Relaxed structures: Si0.09375Ge0.90625/Ge0.875Sn0.125 on Ge(110)

Each layer is strained to the substrate's lattice, and an alloy is one quasirandom cell.

A superlattice of the two layers (Ge114Si6Sn8), relaxed in r2SCAN:
128
Lattice="7.9903 0 0 0 11.3 0 0 0 32.3793" pbc="T T T"
Si 0.01 0.05 1.027
Ge 3.992 0.056 1.013
Ge 5.979 4.185 1.007
Ge 3.99 5.603 0.988
Ge 1.985 9.94 1.011
Ge 2.011 4.158 1.051
Ge 0.005 5.53 1.094
Ge 6.018 10.02 1.138
Si 0.019 1.397 2.977
Ge 3.981 1.415 3.03
Ge 6.018 2.765 2.996
Ge 0.012 7.047 3.007
Ge 3.988 7.057 2.967
Ge 1.996 8.483 2.984
Ge 5.999 8.463 3.019
Ge 1.975 2.79 3.062
Ge 0.007 0.014 4.959
Ge 1.99 4.218 5.044
Ge 6.006 4.226 4.972
Ge 0.006 5.649 5.013
Ge 3.996 5.638 4.978
Ge 1.99 9.877 4.989
Ge 6.005 9.881 5.011
Ge 3.994 11.276 4.999
Ge 0.031 1.409 6.996
Ge 3.969 1.428 6.976
Si 1.996 2.812 6.991
Ge 5.999 2.811 6.972
Ge 4.001 7.066 6.981
Ge 7.989 7.059 7
Ge 1.99 8.475 6.989
Ge 6.005 8.481 7.005
Ge 1.997 4.2 8.949
Si 0.006 0.023 8.981
Ge 3.992 0.001 8.966
Ge 5.997 4.221 8.969
Ge 0.006 5.629 8.973
Ge 3.993 5.628 8.966
Ge 1.967 9.915 8.971
Ge 6.026 9.924 8.976
Si 0.002 1.384 10.918
Ge 1.966 2.782 10.946
Ge 1.993 8.474 10.95
Ge 3.995 1.407 10.96
Ge 6.026 2.785 10.952
Ge 0.003 7.05 10.961
Ge 3.993 7.06 10.952
Ge 5.999 8.478 10.954
Ge 0.005 0.028 12.912
Ge 1.991 4.194 12.949
Ge 5.999 4.214 12.947
Ge 0.005 5.627 12.948
Ge 3.989 5.621 12.94
Ge 1.99 9.893 12.936
Ge 5.998 9.902 12.944
Ge 3.988 0.001 12.957
Ge 0.034 1.431 14.938
Si 1.997 2.831 14.922
Ge 0.002 7.055 14.924
Ge 3.988 7.054 14.935
Ge 1.992 8.477 14.925
Ge 5.994 8.456 14.91
Ge 3.957 1.428 14.952
Ge 5.989 2.806 14.951
Ge 1.994 4.234 16.87
Ge 5.99 4.241 16.931
Ge 4.001 5.648 16.946
Ge 7.978 5.647 16.914
Ge 1.992 9.87 16.934
Ge 5.991 9.877 16.885
Ge 3.998 11.275 16.93
Ge 7.981 11.289 16.936
Ge 2.003 2.75 18.799
Ge 4.017 1.42 18.899
Ge 7.961 1.426 18.931
Ge 5.977 2.862 18.947
Ge 7.95 7.059 18.908
Ge 1.994 8.403 18.889
Ge 5.986 8.529 18.915
Ge 4.026 7.058 18.963
Ge 7.913 5.628 20.876
Ge 5.974 10.017 20.875
Ge 7.93 0.129 21.01
Ge 4.049 0.162 20.982
Sn 2.012 4.156 20.958
Ge 5.964 4.212 21.014
Ge 4.054 5.717 21.025
Sn 2.012 9.895 21.011
Ge 4.023 1.414 23.111
Ge 7.957 1.408 23.121
Ge 5.992 2.864 23.103
Sn 0.052 6.963 23.075
Ge 3.964 6.99 23.12
Sn 5.925 8.621 23.051
Ge 1.992 2.771 23.163
Ge 2.089 8.486 23.177
Ge 0 0.019 25.169
Ge 4.002 0.034 25.165
Ge 2.011 4.192 25.165
Ge 5.976 4.202 25.158
Ge 4.003 5.623 25.157
Ge 7.981 5.55 25.225
Ge 2.015 9.898 25.161
Ge 5.985 9.97 25.23
Ge 2.013 2.762 27.113
Ge 7.96 7.057 27.147
Ge 1.999 8.415 27.111
Ge 4.005 1.427 27.16
Ge 7.978 1.437 27.183
Ge 5.971 2.843 27.183
Ge 4.022 7.054 27.169
Ge 5.988 8.516 27.173
Ge 7.91 5.652 29.133
Ge 5.979 9.992 29.141
Ge 4.054 0.136 29.217
Ge 5.969 4.223 29.233
Ge 7.93 0.112 29.252
Sn 2.009 4.183 29.253
Ge 4.059 5.735 29.253
Sn 2.012 9.878 29.256
Ge 4.034 1.413 31.329
Ge 6.001 2.869 31.318
Sn 0.04 6.966 31.341
Sn 5.929 8.647 31.347
Ge 7.95 1.382 31.375
Ge 1.989 2.746 31.425
Ge 3.971 7.002 31.356
Ge 2.08 8.484 31.433
